Relaxed structures from a DFT study of MoBr adsorbed on Si-terminated Mo5Si3(110)

They can include metastable forms and reference structures, such as a clean host or a free molecule. Learned potentials proposed many of the starting structures, and made any amorphous part.

A slab (BrMo31Si24), relaxed in rev-vdW-DF2 with the first 21 atoms held:
56
Lattice="10.0396 0 0 -0.743 10.012 0 0 0 22.5" pbc="T T F"
Si 9.141 0.834 6
Si 7.344 2.503 6
Si 5.547 4.172 6
Si 3.75 5.84 6
Si 1.953 7.509 6
Si 0.156 9.178 6
Mo 6.842 0.161 7.01
Mo 1.4 1.508 7.01
Mo 3.248 3.498 7.01
Mo 7.846 4.845 7.01
Mo -0.346 6.835 7.01
Mo 4.251 8.183 7.01
Si 4.121 0.834 7.129
Si 0.527 4.172 7.129
Si 6.973 7.509 7.129
Mo 8.93 2.409 8.058
Mo 5.758 2.597 8.058
Mo 5.335 5.746 8.058
Mo 2.164 5.935 8.058
Mo 1.741 9.083 8.058
Mo 8.61 9.272 8.058
Mo 4.993 0.009 9.435
Si 0.777 0.837 9.37
Si 7.47 0.825 9.391
Mo 3.238 1.649 9.432
Mo 1.404 3.352 9.432
Si 3.862 4.16 9.374
Si 7.214 4.163 9.375
Mo -0.362 4.98 9.435
Mo 7.855 6.682 9.436
Si 0.27 7.51 9.391
Si 3.618 7.503 9.375
Mo 6.081 8.328 9.435
Mo 8.932 2.435 10.749
Mo 5.748 2.557 10.718
Mo 5.316 5.726 10.722
Mo 2.124 5.922 10.718
Mo 8.611 9.274 10.691
Mo 1.766 9.088 10.75
Mo 1.416 1.526 11.718
Mo 3.25 3.501 11.738
Mo 7.864 4.835 11.733
Mo 4.239 8.202 11.732
Mo 6.819 0.119 11.766
Mo -0.388 6.812 11.766
Si 6.917 7.451 11.779
Si 4.118 0.837 11.856
Si 0.529 4.17 11.855
Si 9.187 0.88 12.825
Si 7.308 2.485 12.771
Si 5.541 4.162 12.758
Si 3.739 5.835 12.759
Si 1.937 7.472 12.772
Si 0.198 9.228 12.825
Mo 8.001 8.614 13.561
Br 7.479 8.038 15.834

A slab (BrMo31Si24), relaxed in rev-vdW-DF2 with the first 21 atoms held:
56
Lattice="10.0396 0 0 -0.743 10.012 0 0 0 22.5" pbc="T T F"
Si 9.141 0.834 6
Si 7.344 2.503 6
Si 5.547 4.172 6
Si 3.75 5.84 6
Si 1.953 7.509 6
Si 0.156 9.178 6
Mo 6.842 0.161 7.01
Mo 1.4 1.508 7.01
Mo 3.248 3.498 7.01
Mo 7.846 4.845 7.01
Mo -0.346 6.835 7.01
Mo 4.251 8.183 7.01
Si 4.121 0.834 7.129
Si 0.527 4.172 7.129
Si 6.973 7.509 7.129
Mo 8.93 2.409 8.058
Mo 5.758 2.597 8.058
Mo 5.335 5.746 8.058
Mo 2.164 5.935 8.058
Mo 1.741 9.083 8.058
Mo 8.61 9.272 8.058
Mo 5.019 0.004 9.403
Si 0.77 0.836 9.387
Si 7.459 0.85 9.398
Mo 3.231 1.657 9.446
Mo 1.41 3.343 9.438
Si 3.884 4.149 9.406
Si 7.222 4.161 9.374
Mo -0.357 4.987 9.415
Mo 7.852 6.681 9.426
Si 0.273 7.493 9.371
Si 3.625 7.5 9.375
Mo 6.094 8.322 9.425
Mo 5.337 5.771 10.744
Mo 2.174 5.89 10.729
Mo 1.707 9.058 10.727
Mo 8.584 9.258 10.726
Mo 8.969 2.397 10.767
Mo 5.743 2.628 10.756
Si 4.128 0.693 11.696
Mo 7.869 4.849 11.713
Mo -0.339 6.835 11.733
Mo 4.283 8.177 11.723
Mo 6.834 0.122 11.754
Mo 1.396 1.51 11.818
Si 0.479 4.216 11.795
Si 6.987 7.496 11.848
Mo 3.171 3.488 11.861
Si 9.124 0.788 12.796
Si 5.629 4.28 12.843
Si 3.744 5.863 12.791
Si 1.955 7.496 12.752
Si 0.13 9.144 12.776
Si 7.4 2.527 12.851
Mo 5.081 1.996 13.422
Br 2.552 2.419 14.2

A slab (BrMo31Si24), relaxed in rev-vdW-DF2 with the first 21 atoms held:
56
Lattice="10.0396 0 0 -0.743 10.012 0 0 0 22.5" pbc="T T F"
Si 9.141 0.834 6
Si 7.344 2.503 6
Si 5.547 4.172 6
Si 3.75 5.84 6
Si 1.953 7.509 6
Si 0.156 9.178 6
Mo 6.842 0.161 7.01
Mo 1.4 1.508 7.01
Mo 3.248 3.498 7.01
Mo 7.846 4.845 7.01
Mo -0.346 6.835 7.01
Mo 4.251 8.183 7.01
Si 4.121 0.834 7.129
Si 0.527 4.172 7.129
Si 6.973 7.509 7.129
Mo 8.93 2.409 8.058
Mo 5.758 2.597 8.058
Mo 5.335 5.746 8.058
Mo 2.164 5.935 8.058
Mo 1.741 9.083 8.058
Mo 8.61 9.272 8.058
Mo 5.004 0.006 9.436
Si 0.766 0.828 9.375
Si 7.458 0.836 9.391
Mo 3.23 1.653 9.435
Mo 1.399 3.345 9.435
Si 3.876 4.163 9.391
Si 7.223 4.174 9.37
Mo -0.356 4.986 9.432
Mo 7.85 6.689 9.432
Si 0.269 7.498 9.374
Si 3.62 7.5 9.375
Mo 6.084 8.318 9.435
Mo 8.955 2.414 10.75
Mo 5.759 2.598 10.691
Mo 5.339 5.772 10.749
Mo 2.153 5.894 10.719
Mo 1.723 9.063 10.722
Mo 8.569 9.259 10.718
Mo 1.388 1.526 11.732
Mo 7.861 4.863 11.718
Mo -0.344 6.838 11.738
Mo 4.271 8.172 11.733
Mo 6.802 0.137 11.767
Si 4.066 0.775 11.78
Mo 3.225 3.457 11.765
Si 0.524 4.174 11.856
Si 6.975 7.507 11.856
Si 9.126 0.798 12.772
Si 7.386 2.553 12.825
Si 5.593 4.219 12.825
Si 3.714 5.822 12.771
Si 1.947 7.498 12.758
Si 0.145 9.172 12.758
Mo 5.148 1.941 13.562
Br 4.634 1.375 15.838
